Relaxed structures: amorphous SiO2/HfO2 with an oxide layer of 75% Zr and 25% Te

Each slab has the added oxide between SiO2 below and HfO2 above. Learned potentials melted, quenched and relaxed it. DFT then relaxed only its middle, for up to 12 steps.

A slab (Hf24O112Si24Te2Zr6), relaxed in r2SCAN:
168
Lattice="10.5 0 0 0 10.5 0 0 0 29" pbc="T T F"
O 3.696 0.195 5.057
O 1.957 2.213 5.095
O 0.95 10.071 5.144
O 6.264 9.827 5.258
O 7.103 7.134 5.431
O 8.821 9.131 5.44
Si 2.177 0.62 5.517
O 6.562 4.452 5.525
O 9.173 5.46 5.521
O 1.336 4.87 5.611
O 0.394 7.495 5.772
Si 5.102 0.3 5.914
O 3.919 3.954 5.87
Si 7.304 8.705 5.885
Si 10.387 9.056 5.928
O 5.554 1.892 6.033
Si 2.313 3.588 5.961
Si 7.601 5.665 5.968
Si 0.138 5.901 6.122
Si 5.445 3.518 6.328
O 2.238 0.575 7.126
O 4.855 10.169 7.398
O 2.057 3.175 7.509
O 6.982 8.707 7.499
O 10.259 9.547 7.471
O 7.612 5.646 7.59
O 0.058 5.784 7.736
O 5.776 3.847 7.918
Si 1.889 1.726 8.193
O 4.657 7.613 8.303
Si 5.565 8.991 8.264
O 0.335 1.472 8.59
Si 6.919 4.729 8.722
Si 10.296 10.442 8.799
O 2.67 5.934 8.912
O 8.736 0.482 9.033
Si 1.012 6.096 9.07
O 7.761 3.092 9.179
Si 4.218 6.417 9.336
O 2.776 1.574 9.482
O 5.505 5.467 9.494
O 0.778 7.558 9.734
O 5.882 9.507 9.768
Si 8.4 1.828 9.912
O 7.884 5.422 10
O 0.41 5.072 10.224
O 0.352 9.851 10.16
O 5.078 1.442 10.531
Si 3.535 1.783 10.833
Si 6.027 0.149 10.877
O 4.087 6.926 10.91
O 7.438 0.958 11.068
O 9.55 2.079 11.087
Si 0.444 8.473 11.116
O 3.263 3.281 11.413
Si 7.536 5.14 11.501
Si 0.077 5.464 11.749
O 6.865 3.695 11.767
O 3.118 0.698 11.933
O 0.003 7.055 12.02
O 1.764 8.919 12.005
O 6.499 6.199 12.197
O 9.722 9.342 12.236
Si 4.886 6.555 12.257
O 9.033 4.988 12.359
O 5.79 10.074 12.352
O 1.304 4.768 12.606
Hf 9.42 0.96 12.708
Si 2.814 4.16 12.698
Si 2.098 10.276 12.776
Te 6.052 2.473 12.984
O 4.076 5.222 12.952
O 0.909 0.817 13.215
O 4.736 7.682 13.361
O 7.783 2.006 13.619
O 2.912 3.248 14.044
Te 9.136 8.451 14.062
Zr 4.799 9.575 14.052
O 2.883 9.932 14.137
O 10.05 2.661 14.214
O 6.233 3.754 14.413
O 8.857 10.25 14.406
Zr 8.624 4.002 14.537
O 5.421 1.029 14.671
Zr 1.374 2.21 14.987
O 2.494 5.931 15.096
O 9.677 5.482 15.206
O 0.177 8.235 15.258
Zr 4.322 5.127 15.384
O 6.029 6.2 15.603
O 7.816 8.314 15.834
O 5.204 8.752 15.808
Hf 6.269 2.017 16.13
Zr 0.885 6.278 16.062
O 1.422 0.639 16.151
Si 6.331 7.679 16.157
O 1.218 3.749 16.293
O 4.66 3.344 16.36
O 7.9 3.303 16.357
Zr 0.807 9.517 17.126
O 6.747 0.319 17.312
O 3.909 5.627 17.376
O 1.956 7.779 17.355
O 9.57 0.121 17.567
O 6.524 7.72 17.803
O 9.752 8.112 17.886
Hf 8.04 9.316 17.864
O 2.805 2.345 18.048
O 6.119 2.5 18.133
O 0.564 5.615 18.103
O 9.779 2.817 18.252
Hf 1.165 3.621 18.287
Hf 4.347 3.779 18.347
Hf 7.878 3.673 18.406
O 6.043 4.766 18.957
O 8.424 5.442 19.003
Hf 2.775 6.673 18.986
O 1.196 10.406 18.993
O 2.675 4.675 19.294
O 4.51 10.414 19.287
Hf 6.188 0.94 19.444
Hf 9.803 1.103 19.385
Hf 9.858 6.816 19.381
Hf 2.866 0.988 19.531
Hf 6.407 6.606 19.485
O 7.998 10.389 19.597
O 4.525 7.32 19.818
O 8.063 7.77 19.95
O 1.038 2.307 19.977
O 4.521 2.412 20.011
O 8.007 2.39 19.953
O 1.166 7.503 19.977
O 2.809 1.161 21.599
O 6.314 1.161 21.599
O 9.813 1.161 21.6
O 2.817 6.412 21.599
O 6.319 6.411 21.596
O 9.814 6.41 21.598
O 2.818 3.688 21.799
O 6.32 3.69 21.796
O 9.817 3.689 21.797
O 2.817 8.94 21.793
O 6.316 8.939 21.791
O 9.817 8.938 21.793
Hf 1.066 2.577 22.085
Hf 4.569 2.579 22.084
Hf 8.067 2.576 22.085
Hf 1.067 7.828 22.081
Hf 4.566 7.827 22.079
Hf 8.066 7.827 22.078
Hf 2.818 5.163 23.186
Hf 6.32 5.166 23.183
Hf 9.817 5.163 23.185
Hf 2.815 10.414 23.184
Hf 6.315 10.411 23.183
Hf 9.815 10.413 23.183
O 1.064 1.208 23.558
O 4.564 1.209 23.555
O 8.065 1.21 23.56
O 1.066 4.016 23.613
O 4.571 4.019 23.61
O 8.068 4.02 23.61
O 1.068 6.458 23.554
O 4.569 6.459 23.553
O 8.067 6.462 23.556
O 1.066 9.268 23.606
O 4.567 9.267 23.607
O 8.064 9.268 23.603

A slab (Hf24O112Si24Te2Zr6), relaxed in r2SCAN:
168
Lattice="10.5 0 0 0 10.5 0 0 0 30" pbc="T T F"
O 8.274 3.358 5.486
O 6.327 1.685 5.567
O 5.627 4.313 5.801
O 10.084 5.055 5.895
O 4.597 10.316 5.927
O 1.891 0.118 6.026
Si 6.782 3.162 6.058
O 0.167 2.249 6.201
Si 9.652 3.538 6.342
O 1.067 7.062 6.348
O 9.786 10.264 6.327
O 9.02 7.674 6.368
O 7.184 9.766 6.43
Si 5.993 0.391 6.495
O 3.303 5.57 6.643
O 3.271 8.268 6.567
Si 3.222 9.884 6.648
Si 0.534 0.724 6.73
Si 10.114 6.482 6.706
Si 8.67 9.215 6.858
Si 4.653 4.762 7.067
Si 2.508 6.942 7.06
O 6.888 3.154 7.686
O 4.352 3.371 7.904
O 9.363 3.619 7.925
O 5.704 0.952 8.019
O 5.41 5.811 8.033
O 3.261 10.345 8.2
O 9.987 6.098 8.298
O 0.81 0.624 8.359
Si 5.638 2.513 8.492
O 8.748 9.251 8.48
O 2.224 7.022 8.652
Si 9.175 4.836 8.964
O 6.569 7.898 8.977
Si 2.168 0.381 9.249
O 7.698 5.417 9.228
Si 6.348 6.304 9.233
O 2.63 1.9 9.71
Si 7.895 8.624 9.689
O 5.173 2.757 10.044
O 2.908 4.649 10.006
Si 2.378 6.236 10.075
Si 3.497 3.104 10.378
O 9.694 4.346 10.39
O 8.868 7.626 10.518
O 1.833 9.907 10.488
O 5.695 5.939 10.669
O 0.926 6.554 10.71
O 7.456 9.782 10.733
O 4.635 10.3 10.887
O 3.413 7.077 11.002
Te 6.167 0.507 11.447
Si 10.181 7.301 11.431
Si 4.75 6.638 11.773
O 3.46 2.89 11.979
Si 9.978 4.51 11.976
Si 1.298 9.869 12.021
O 0.11 8.736 12.07
O 0.929 3.871 12.201
O 9.745 6.085 12.447
O 5.654 7.831 12.378
O 1.026 0.88 12.51
O 8.885 3.634 12.801
O 4.266 5.667 13.003
O 2.388 9.239 13.094
Zr 1.925 2.535 13.247
O 6.176 10.242 13.308
O 6.537 4.642 13.476
Si 5.853 8.668 13.748
Si 7.814 3.709 13.992
Si 5.011 4.718 14.065
O 7.167 2.261 14.251
O 3.602 0.749 14.521
O 4.163 3.398 14.545
O 7.126 8.041 14.581
O 4.489 8.614 14.597
O 1.059 3.53 14.768
Te 2.785 9.591 14.911
Zr 5.566 1.369 15.02
O 1.121 0.351 15.241
O 8.339 4.505 15.311
O 5.285 5.322 15.582
Zr 7.292 6.26 15.691
O 6.196 10.347 16.031
O 9.406 9.85 16.387
Si 0.12 0.404 16.482
Zr 0.716 3.747 16.625
O 8.783 7.157 16.629
O 9.91 1.897 16.687
O 5.455 2.399 16.734
Zr 7.588 9.126 16.703
Zr 3.983 3.983 16.752
O 2.296 5.286 16.826
O 2.391 2.619 16.899
O 6.157 7.465 16.884
O 0.813 0.221 18.011
O 0.029 5.21 18.108
O 7.541 0.358 18.304
O 4.353 5.475 18.3
O 7.476 5.652 18.442
Hf 2.375 6.658 18.384
O 4.055 0.442 18.474
O 0.669 7.837 18.468
O 3.926 8.007 18.537
O 7.573 2.878 18.59
Hf 9.295 6.773 18.649
O 7.651 8.277 18.642
Hf 5.809 1.627 18.73
Hf 9.209 1.695 18.728
O 0.552 2.786 18.706
O 4.079 2.985 18.656
Hf 2.382 1.64 18.817
Hf 5.808 6.915 18.797
O 2.246 5.388 19.909
O 9.439 0.16 20.037
Hf 7.524 4.315 20.047
Hf 0.64 9.315 19.955
Hf 4.005 9.486 19.992
Hf 0.448 4.277 20.065
Hf 4.108 4.33 20.127
Hf 7.609 9.631 20.101
O 2.22 0.128 20.194
O 5.839 0.166 20.206
O 9.278 5.444 20.291
O 5.806 5.451 20.372
O 9.383 8.128 20.438
O 5.789 8.171 20.447
O 2.356 2.898 20.51
O 5.801 2.885 20.459
O 9.281 2.892 20.48
O 2.304 8.123 20.502
O 0.563 9.276 22.145
O 4.064 9.28 22.147
O 7.554 9.28 22.146
O 0.563 4.027 22.15
O 4.064 4.031 22.151
O 7.555 4.032 22.152
O 0.566 1.501 22.341
O 4.068 1.503 22.346
O 7.565 1.504 22.344
O 0.565 6.75 22.343
O 4.066 6.753 22.347
O 7.564 6.753 22.345
Hf 2.316 2.616 22.632
Hf 5.815 2.621 22.635
Hf 9.316 2.616 22.633
Hf 2.317 7.865 22.63
Hf 5.815 7.87 22.633
Hf 9.316 7.865 22.628
Hf 0.566 0.029 23.728
Hf 4.066 0.03 23.732
Hf 7.564 0.031 23.731
Hf 0.566 5.28 23.733
Hf 4.066 5.281 23.736
Hf 7.564 5.282 23.736
O 2.315 3.985 24.106
O 5.813 3.987 24.114
O 9.314 3.986 24.104
O 2.315 9.235 24.101
O 5.814 9.237 24.108
O 9.313 9.235 24.098
O 2.315 1.176 24.158
O 5.817 1.178 24.159
O 9.317 1.176 24.157
O 2.315 6.428 24.16
O 5.817 6.429 24.161
O 9.316 6.428 24.158

A slab (Hf24O112Si24Te2Zr6), relaxed in r2SCAN:
168
Lattice="10.5 0 0 0 10.5 0 0 0 30" pbc="T T F"
O 10.432 10.447 5.348
O 2.629 0.649 5.449
O 0.204 5.222 5.446
O 7.85 9.579 5.472
O 0.784 2.546 5.627
O 2.8 4.302 5.566
O 8.093 5.905 5.637
O 5.471 4.987 5.678
O 6.049 7.687 5.831
O 9.876 7.841 5.8
O 5.212 10.276 5.845
Si 1.084 0.961 5.93
Si 1.238 4.073 6.027
Si 9.383 9.387 6.041
Si 6.55 6.152 6.144
Si 9.622 6.257 6.147
O 4.524 2.376 6.162
Si 6.425 9.243 6.229
Si 4.026 0.804 6.318
Si 4.257 4.004 6.261
O 1.032 0.646 7.518
O 1.184 4.244 7.639
O 9.28 9.691 7.647
O 6.723 6.075 7.739
O 4.113 4.438 7.819
O 9.85 6.064 7.766
O 6.734 9.429 7.832
O 3.598 0.367 7.851
Si 2.177 0.593 8.64
Si 8.024 10.09 8.595
O 7.815 1.216 8.685
Si 0.467 5.274 8.659
O 4.48 7.513 8.706
O 5.628 2.714 8.965
Si 5.836 6.614 9.026
Si 4.699 4.011 9.245
O 1.259 6.521 9.342
O 2.317 9.493 9.259
Si 3.583 8.524 9.692
Si 6.831 1.968 9.796
O 2.077 1.6 9.86
O 10.413 4.371 9.864
O 5.453 5.28 9.857
O 6.825 7.369 10.033
O 8.286 9.489 10.06
O 3.463 3.744 10.229
O 4.753 9.461 10.264
O 7.622 3.111 10.622
O 6.193 0.929 10.883
Si 1.43 7.104 10.861
O 2.986 7.554 10.878
Si 2.658 2.603 11.002
Si 7.665 8.314 10.987
Si 0.324 4.365 11.427
O 0.583 8.358 11.456
Si 5.477 10.117 11.519
O 1.427 3.253 11.781
O 1.018 5.808 11.804
O 8.758 7.5 11.835
O 3.615 1.988 12.116
O 6.661 9.083 12.077
Si 7.994 3.484 12.165
O 9.557 3.924 12.259
O 7.272 4.821 12.739
Si 9.977 8.299 12.676
O 4.407 10.205 12.713
O 7.688 2.202 13.086
O 9.122 9.546 13.279
Si 3.644 0.98 13.394
O 2.087 0.831 13.897
O 0.19 7.637 13.957
Si 7.595 5.266 14.292
Te 2.618 5.841 14.343
Hf 7.513 8.755 14.393
O 8.172 6.776 14.458
O 4.577 1.441 14.583
O 5.734 8.011 14.629
O 2.852 7.618 14.707
O 10.084 2.052 14.927
O 8.677 4.166 14.905
Zr 7.94 1.768 15.015
O 6.184 5.066 15.037
O 6.826 0.016 15.25
O 0.99 5.498 15.296
Te 0.934 0.778 15.494
O 3.675 5.546 15.894
Zr 10.225 7.372 15.945
Zr 10.339 3.952 16.126
Hf 4.527 7.751 16.109
O 8.708 8.756 16.148
O 3.476 9.655 16.188
O 1.604 2.385 16.274
O 6.79 2.7 16.277
Zr 4.914 0.585 16.396
Zr 5.365 4.254 16.629
O 4.269 2.525 16.802
O 8.635 0.958 16.893
O 9.309 5.922 16.88
O 5.679 9.055 17.328
O 1.123 7.647 17.41
O 5.739 6.229 17.509
O 9.202 3.605 17.692
O 0.913 0.326 17.762
Hf 7.639 9.581 17.767
O 1.166 4.295 17.866
O 3.562 7.616 17.972
O 3.491 0.661 18.211
Hf 2.736 2.603 18.172
O 3.668 4.422 18.184
O 6.229 0.89 18.253
Hf 7.873 2.173 18.258
Zr 2.38 9.351 18.27
Hf 7.802 5.835 18.372
Hf 2.348 6.009 18.431
O 6.548 3.928 18.48
O 7.631 7.767 18.589
O 8.746 10.379 19.206
Hf 5.308 7.707 19.396
Hf 0.002 0.615 19.601
Hf 10.39 4.068 19.596
O 3.883 9.271 19.749
Hf 4.882 0.506 19.796
O 1.404 2.332 19.845
O 9.217 2.323 19.799
O 4.248 2.508 19.798
Hf 4.999 4.478 19.811
O 9.011 5.393 19.81
O 3.899 6.16 19.886
O 1.261 5.701 20.002
O 1.264 9.54 20.001
O 6.363 9.526 20.045
O 6.481 5.964 20.133
O 5.342 7.732 21.538
O 0.146 0.633 21.715
O 0.202 4.033 21.673
O 5.41 4.204 21.728
O 5.46 0.702 21.836
O 2.725 4.205 21.838
O 0.2 7.618 21.832
O 2.648 7.667 21.779
O 2.665 0.549 21.924
Hf 1.825 2.413 22.066
O 7.92 3.906 22.128
Hf 1.619 5.868 22.084
Hf 1.537 9.364 22.148
Hf 6.652 9.362 22.072
Hf 6.861 5.732 22.255
O 7.896 7.758 22.299
O 7.971 0.274 22.724
Hf 6.772 2.211 23.214
Hf 4.135 7.64 23.193
Hf 9.499 4.091 23.312
Hf 4.255 4.341 23.347
Hf 9.557 7.433 23.35
Hf 4.187 0.454 23.446
Hf 9.732 0.754 23.445
O 3.411 2.418 23.516
O 0.496 2.417 23.591
O 5.484 6.17 23.629
O 5.43 9.177 23.642
O 0.305 5.844 23.654
O 2.992 5.958 23.682
O 8.365 5.784 23.773
O 2.881 9.301 23.755
O 10.403 9.328 23.798
O 5.943 3.697 24.133
O 8.583 2.364 24.154
O 5.713 1.144 24.453

A slab (Hf24O112Si24Te2Zr6), relaxed in r2SCAN:
168
Lattice="10.5 0 0 0 10.5 0 0 0 30" pbc="T T F"
O 8.019 7.15 5.453
O 6.321 9.27 5.559
O 5.318 6.712 5.705
O 4.869 4.063 5.846
O 8.17 0.663 5.909
Si 6.573 7.713 6.031
O 5.598 1.404 6.081
O 0.346 6.641 6.101
Si 6.651 0.181 6.346
O 3.066 2.214 6.259
Si 4.449 5.534 6.446
O 2.818 5.676 6.352
O 0.367 1.914 6.497
Si 9.285 6.987 6.492
Si 4.62 2.615 6.578
O 8.524 3.012 6.678
Si 9.27 1.555 6.774
O 1.88 10.378 6.824
Si 1.857 1.486 7.056
Si 1.638 6.504 7.102
O 9.398 8.479 7.144
O 8.886 5.684 7.374
O 2.342 7.92 7.422
O 6.735 7.722 7.651
Si 8.494 4.187 7.79
O 6.513 10.289 7.944
O 4.791 5.529 8.041
O 9.37 0.597 8.097
Si 1.972 9.331 8.057
O 4.869 2.918 8.18
Si 9.541 9.507 8.4
O 7.057 4.287 8.491
O 2.27 1.735 8.644
O 1.124 5.967 8.569
O 9.59 3.572 8.819
Si 5.484 4.293 8.835
Si 6.81 8.898 8.761
O 0.569 9.319 8.893
O 3.149 9.835 9.049
O 8.325 9.032 9.402
Si 3.045 0.786 9.761
O 5.675 8.55 9.831
Si 0.983 6.021 10.196
O 4.531 1.115 10.342
Si 9.791 3.538 10.421
O 5.339 4.609 10.403
O 0.332 2.344 10.637
O 0.574 7.494 10.728
O 10.341 5.017 10.762
O 2.355 5.538 10.925
O 2.103 0.601 11.051
O 8.545 3.224 11.368
Si 5.274 8.391 11.387
O 10.035 10.398 11.439
Si 0.673 1.091 11.574
Si 5.25 0.88 11.799
Si 5.584 5.331 11.847
O 5.93 6.944 11.814
O 3.698 8.289 11.774
O 6.479 1.897 12.01
O 5.801 9.819 12.009
Te 10.083 8.575 12.075
Si 2.662 5.31 12.511
Si 7.458 3.078 12.562
O 6.745 4.543 12.622
O 4.239 5.105 12.694
O 1.277 9.013 12.743
O 4.147 1.145 12.928
O 0.731 1.586 13.096
O 1.898 4.016 13.067
Si 2.676 8.227 13.056
O 2.272 6.67 13.322
Si 1.281 2.836 13.99
O 8.023 2.762 14.034
O 9.505 8.557 14.125
O 3.257 9.013 14.325
Zr 3.896 0.45 14.744
O 0.042 3.408 14.821
O 2.389 2.138 14.967
O 5.324 1.664 15.603
O 5.453 9.495 15.643
O 8.502 0.514 15.692
Hf 9.043 2.447 15.749
Te 9.609 9.091 15.925
O 0.677 10.103 15.885
O 5.461 5.678 16.021
Zr 6.545 0.43 16.484
O 3.131 0.405 16.642
Zr 5.304 7.56 16.576
O 0.404 7.78 16.931
O 7.3 2.613 16.981
O 3.647 3.591 17.003
Hf 5.544 3.941 17.016
Zr 2.267 2.187 17.122
O 0.161 2.276 17.136
O 7.219 7.848 17.134
O 3.292 7.668 17.162
Zr 2.064 9.307 17.291
O 6.083 0.322 18.439
O 6.272 5.243 18.516
O 1.472 0.435 18.576
O 8.98 5.755 18.706
Hf 0.138 6.894 18.729
O 1.877 5.804 18.813
O 5.298 7.554 18.754
O 3.619 9.544 18.842
O 8.833 0.597 18.87
O 5.391 2.998 19.01
O 8.882 3.11 18.965
Hf 7.358 7.13 18.991
O 1.95 2.95 19.094
Zr 0.033 1.894 19.217
Hf 7.194 1.998 19.232
Hf 3.388 7.296 19.294
O 1.506 8.345 19.329
O 9.241 8.225 19.363
Hf 5.233 9.79 20.189
Hf 1.787 4.503 20.344
Hf 5.658 4.539 20.309
O 6.986 8.695 20.313
Hf 8.935 4.526 20.391
Hf 8.705 9.835 20.392
Hf 2.188 10.03 20.36
O 3.744 5.516 20.607
O 0.113 3.338 20.741
O 0.182 0.392 20.806
O 7.086 0.664 20.831
O 7.221 3.354 20.793
O 0.181 5.89 20.764
O 7.219 5.919 20.809
O 3.77 0.683 20.857
O 3.703 8.439 20.935
O 1.941 4.708 22.485
O 5.437 4.71 22.488
O 8.946 4.712 22.488
O 1.937 9.96 22.48
O 5.446 9.961 22.481
O 8.941 9.962 22.48
O 1.945 1.988 22.669
O 5.44 1.989 22.674
O 8.942 1.988 22.674
O 1.942 7.234 22.678
O 5.441 7.236 22.676
O 8.94 7.237 22.676
Hf 0.193 0.869 22.961
Hf 3.691 0.87 22.959
Hf 7.191 0.871 22.962
Hf 0.191 6.118 22.971
Hf 3.691 6.117 22.971
Hf 7.19 6.12 22.968
Hf 1.944 3.453 24.067
Hf 5.44 3.453 24.069
Hf 8.944 3.453 24.067
Hf 1.941 8.704 24.065
Hf 5.442 8.705 24.065
Hf 8.941 8.708 24.065
O 0.196 4.746 24.445
O 3.687 4.744 24.444
O 7.191 4.747 24.439
O 0.19 9.998 24.436
O 3.689 9.994 24.427
O 7.193 10 24.437
O 0.195 2.304 24.487
O 3.691 2.3 24.494
O 7.191 2.306 24.49
O 0.189 7.556 24.493
O 3.693 7.554 24.497
O 7.19 7.557 24.494

A slab (Hf24O112Si24Te2Zr6), relaxed in r2SCAN:
168
Lattice="10.5 0 0 0 10.5 0 0 0 30" pbc="T T F"
O 5.676 0.878 5.42
O 5.989 3.707 5.552
O 4.788 8.552 5.636
O 7.83 5.786 5.827
O 5.156 6.067 6.182
Si 5.198 10.013 6.239
Si 5.959 2.256 6.302
Si 6.423 5.077 6.328
O -0.001 6.681 6.275
O 2.629 6.923 6.314
Si 4.192 7.309 6.542
O 2.158 2.069 6.696
O 1.403 4.589 6.691
Si 8.938 6.659 6.682
O 8.448 8.192 6.675
O 8.978 0.225 6.91
O 7.445 2.252 6.925
O 3.774 10.405 6.908
Si 1.363 6.176 7.015
O 10.113 2.678 7.218
O 6.44 9.789 7.26
O 4.737 2.256 7.402
Si 1.163 3.161 7.378
Si 3.377 1.341 7.492
Si 8.837 1.728 7.522
Si 8.029 9.513 7.468
O 6.666 4.734 7.922
O 4.245 7.67 8.139
O 8.926 6.031 8.193
O 1.363 6.406 8.642
O 6.693 7.176 8.763
O 1.645 3.34 8.933
Si 7.486 5.762 8.876
O 2.813 1.052 8.989
O 8.643 1.626 9.13
O 8.263 9.516 9.078
Si 5.213 7.354 9.38
O 4.556 6.001 10.025
Si 8.335 0.318 10.086
Te 1.351 0.688 10.143
Si 0.844 6.515 10.188
O 7.822 5.038 10.255
Si 1.489 3.773 10.481
O 0.404 4.981 10.611
O 10.233 7.64 10.553
O 5.491 8.266 10.72
O 7.132 0.803 10.996
O 2.208 6.865 10.974
O 9.551 10.242 11.05
O 2.887 4.299 11.072
O 1.138 2.319 11.163
Si 3.45 5.827 11.221
O 2.364 10.29 11.337
Si 9.528 8.672 11.637
O 6.556 3.341 11.812
Si 7.329 4.761 11.778
O 7.955 8.294 11.769
O 4.773 1.293 11.851
Si 6.434 7.734 11.98
Si 6.303 1.73 12.082
O 6.487 6.116 12.066
O 3.944 6.126 12.693
O 8.554 4.753 12.84
O 10.357 8.73 12.997
Hf 3.523 0.29 13.054
O 5.807 8.257 13.385
O 6.798 1.33 13.565
O 1.741 0.792 13.737
O 3.096 8.948 13.78
Si 8.921 5.419 14.28
O 8.449 6.957 14.379
Zr 3.802 7.116 14.424
O 4.207 1.485 14.529
O 10.492 5.078 14.54
O 1.63 7.071 14.53
Zr 1.006 9.033 14.584
O 2.784 4.981 15.003
O 5.665 6.215 15.138
Hf 6.999 8.162 15.117
O 10.41 0.429 15.171
Si 1.396 1.086 15.329
Si 1.311 5.655 15.283
O 7.881 9.883 15.258
Zr 6.194 1.001 15.448
O 5.756 3.423 15.362
O 8.119 4.632 15.483
Zr 3.646 3.18 15.664
O 1.742 2.551 15.805
O 5.381 9.608 15.764
O 2.242 10.364 16.069
Te 6.438 4.91 16.304
O 3.529 7.808 16.36
O 0.046 8.568 16.39
Zr 9.105 0.17 16.74
O 7.559 1.424 16.855
O 1.052 5.9 16.856
O 7.17 7.428 16.971
O 4.525 1.339 17.095
Hf 3.861 9.54 17.125
O 3.992 3.944 17.431
O 10.463 1.385 17.568
Hf 0.639 7.465 17.967
O 8.797 9.577 18.535
O 2.056 8.85 18.555
O 5.523 9.046 18.595
Hf 4.205 2.443 18.753
O 6.151 3.555 18.821
O 9.299 4.105 18.766
O 9.335 7.046 18.843
Zr 7.455 7.94 18.813
Hf 0.144 2.576 19.061
O 2.119 3.151 19.05
O 3.564 0.552 19.471
O 8.559 1.692 19.692
Si 7.16 2.532 19.689
O 0.919 6.099 19.704
O 5.979 1.418 19.884
O 3.948 5.939 19.976
O 7.208 6.24 20.008
Hf 9.44 5.405 20.132
O 0.534 0.892 20.215
Hf 2.05 9.906 20.25
Hf 2.305 4.786 20.287
Hf 5.615 5.022 20.348
Hf 5.354 10.042 20.281
Hf 9.274 10.31 20.354
O 7.337 9.216 20.702
O 4.071 3.519 20.765
O 0.252 8.938 20.788
O 7.347 3.628 20.887
O 0.342 3.864 20.854
O 3.784 8.951 20.897
O 2.12 4.912 22.449
O 5.617 4.915 22.449
O 9.111 4.916 22.45
O 2.119 10.162 22.45
O 5.618 10.166 22.451
O 9.111 10.167 22.451
O 2.123 2.386 22.641
O 5.623 2.389 22.647
O 9.123 2.39 22.647
O 2.124 7.637 22.643
O 5.624 7.639 22.647
O 9.122 7.641 22.647
Hf 0.373 3.503 22.933
Hf 3.873 3.504 22.934
Hf 7.372 3.506 22.936
Hf 0.373 8.753 22.934
Hf 3.874 8.753 22.935
Hf 7.372 8.756 22.938
Hf 2.123 0.917 24.034
Hf 5.623 0.918 24.037
Hf 9.122 0.92 24.036
Hf 2.123 6.166 24.032
Hf 5.623 6.166 24.035
Hf 9.122 6.169 24.035
O 0.37 4.874 24.402
O 3.873 4.872 24.405
O 7.368 4.876 24.409
O 0.37 10.124 24.404
O 3.873 10.123 24.406
O 7.368 10.127 24.411
O 0.375 2.065 24.46
O 3.871 2.065 24.461
O 7.374 2.068 24.462
O 0.375 7.314 24.459
O 3.872 7.314 24.461
O 7.374 7.317 24.463
